Relaxed point defects in RbScS2 (R-3m)

Each is one defect in a periodic cell, named by the atoms that it adds and removes. Nearby atoms may have rearranged, and its site needn't be the most stable one. Unless it was free, the lattice is the bulk crystal's, which may come from another functional.

P in place of one S atom (PRb12S23Sc12, charge +1), loosely relaxed in r2SCAN+rVV10:
48
Lattice="-7.6603 2.2113 -7.5492 -1.9151 -7.7397 -7.5492 -9.5754 1.1057 7.5492" pbc="T T T"
Rb -9.593 -5.51 -15.04
Sc -9.565 -3.362 -11.41
P -9.575 -5.922 -10.357
S -5.6 -5.489 -9.861
S -11.452 -2.275 -9.928
S -7.692 -2.27 -9.91
Rb -11.408 -4.492 -7.577
Rb -7.698 -4.499 -7.575
Rb -13.418 -1.174 -7.552
Rb -15.333 -4.402 -7.517
Rb -9.55 -1.047 -7.52
Rb -5.812 -1.049 -7.515
S -7.694 -6.625 -5.157
S -3.941 -6.603 -5.18
S -13.374 -3.35 -5.164
S -17.135 -3.31 -5.161
S -9.532 -3.251 -5.161
S -5.804 -3.247 -5.153
S -11.599 -0.024 -5.198
S -7.663 0.463 -4.599
Sc -13.286 -5.541 -3.771
Sc -9.57 -5.516 -3.774
Sc -5.778 -5.473 -3.789
Sc -15.286 -2.187 -3.762
Sc -11.51 -2.225 -3.764
Sc -13.522 1.118 -3.758
Sc -3.796 -2.259 -3.75
Sc -9.973 1.144 -3.738
Sc -5.347 1.114 -3.714
Sc -7.672 -2.204 -3.647
S -11.467 -4.426 -2.363
S -7.68 -4.39 -2.36
S -5.647 -1.159 -2.359
S -13.423 -1.071 -2.358
S -9.667 -1.131 -2.365
S -1.888 -1.116 -2.365
S -15.361 2.229 -2.352
S -11.623 2.283 -2.325
Rb -9.577 -3.319 0.017
Rb -13.379 -3.245 0.042
Rb -7.65 -0.078 -0.014
Rb -11.468 -0.004 0.004
Rb -3.846 -0.001 0.009
S -11.468 -2.234 2.385
S -7.68 -2.218 2.394
S -13.307 1.053 2.36
S -9.532 1.089 2.381
Sc -9.59 -1.13 3.8

P in place of one S atom (PRb12S23Sc12, charge +3), relaxed in r2SCAN+rVV10:
48
Lattice="-7.6603 2.2113 -7.5492 -1.9151 -7.7397 -7.5492 -9.5754 1.1057 7.5492" pbc="T T T"
S -7.877 -4.635 -12.416
Sc -9.758 -3.075 -11.382
P -9.157 -5.773 -11.061
S -7.762 -2.282 -9.904
S -11.521 -2.227 -9.88
S -5.592 -5.535 -9.828
Rb -1.987 -7.662 -7.569
Rb -7.693 -4.483 -7.53
Rb -15.405 -4.407 -7.481
Rb -11.485 -4.427 -7.49
Rb -13.454 -1.174 -7.494
Rb -5.827 -1.06 -7.501
Rb -9.562 -1.036 -7.506
S -3.95 -6.558 -5.167
S -11.613 -0.011 -5.187
S -7.697 -6.634 -5.137
S -13.448 -3.314 -5.106
S -5.806 -3.26 -5.129
S -9.554 -3.246 -5.138
S -7.625 0.333 -4.887
Sc -9.946 1.148 -3.861
Sc -13.24 -5.539 -3.758
Sc -9.57 -5.516 -3.759
Sc -5.831 -5.489 -3.774
Sc -3.793 -2.284 -3.754
Sc -7.683 -2.268 -3.666
Sc -11.502 -2.203 -3.747
Sc -13.518 1.126 -3.736
Sc -15.263 -2.177 -3.625
Sc -5.109 0.773 -3.626
S -11.456 -4.376 -2.365
S -1.912 -1.115 -2.373
S -9.569 -0.988 -2.405
S -7.696 -4.404 -2.33
S -5.677 -1.216 -2.307
S -13.424 -1.068 -2.326
S -15.357 2.228 -2.337
S -11.554 2.263 -2.34
Rb -11.404 -0.009 -0.05
Rb -9.592 -3.319 0.019
Rb -13.402 -3.225 0.048
Rb -7.625 -0.021 0.025
Rb -3.831 -0.02 0.045
S -13.193 0.978 2.293
S -7.714 -2.277 2.44
S -11.473 -2.174 2.357
S -9.517 1.091 2.395
Sc -9.572 -1.101 3.837

P in place of one S atom (PRb12S23Sc12, charge +2, atomic moments summing to 0.5 μB), relaxed in r2SCAN+rVV10:
48
Lattice="-7.6603 2.2113 -7.5492 -1.9151 -7.7397 -7.5492 -9.5754 1.1057 7.5492" pbc="T T T"
Sc -9.577 -3.188 -11.421
S -5.615 -5.508 -9.866
S -11.449 -2.253 -9.927
S -7.707 -2.263 -9.907
Rb -13.443 -1.168 -7.564
Rb -1.929 -7.699 -7.512
Rb -11.448 -4.463 -7.543
Rb -7.682 -4.482 -7.549
Rb -15.359 -4.396 -7.507
Rb -5.802 -1.059 -7.515
Rb -9.548 -1.039 -7.513
S -7.68 -6.628 -5.152
S -13.397 -3.342 -5.155
S -9.538 -3.256 -5.154
S -11.642 -0.055 -5.223
S -3.88 -6.626 -5.117
S -17.209 -3.338 -5.089
S -5.787 -3.264 -5.139
S -7.663 0.374 -4.727
Sc -13.274 -5.538 -3.766
Sc -9.568 -5.517 -3.778
Sc -5.777 -5.493 -3.778
Sc -11.524 -2.239 -3.761
Sc -13.532 1.109 -3.756
Sc -10.033 1.092 -3.793
Sc -5.28 1.063 -3.774
Sc -15.294 -2.194 -3.746
Sc -7.668 -2.248 -3.663
Sc -3.802 -2.238 -3.739
P -7.649 1.649 -2.985
S -11.462 -4.417 -2.365
S -7.676 -4.408 -2.362
S -13.431 -1.084 -2.357
S -9.635 -1.095 -2.378
S -5.663 -1.117 -2.367
S -1.888 -1.107 -2.368
S -15.356 2.23 -2.352
S -11.613 2.264 -2.327
Rb -13.385 -3.268 0.042
Rb -9.575 -3.335 0.017
Rb -7.638 -0.058 0.022
Rb -11.454 -0.015 -0.023
Rb -3.815 0.002 0.023
S -13.259 1.027 2.329
S -11.468 -2.196 2.371
S -7.696 -2.227 2.401
S -9.529 1.09 2.381
Sc -9.572 -1.098 3.812
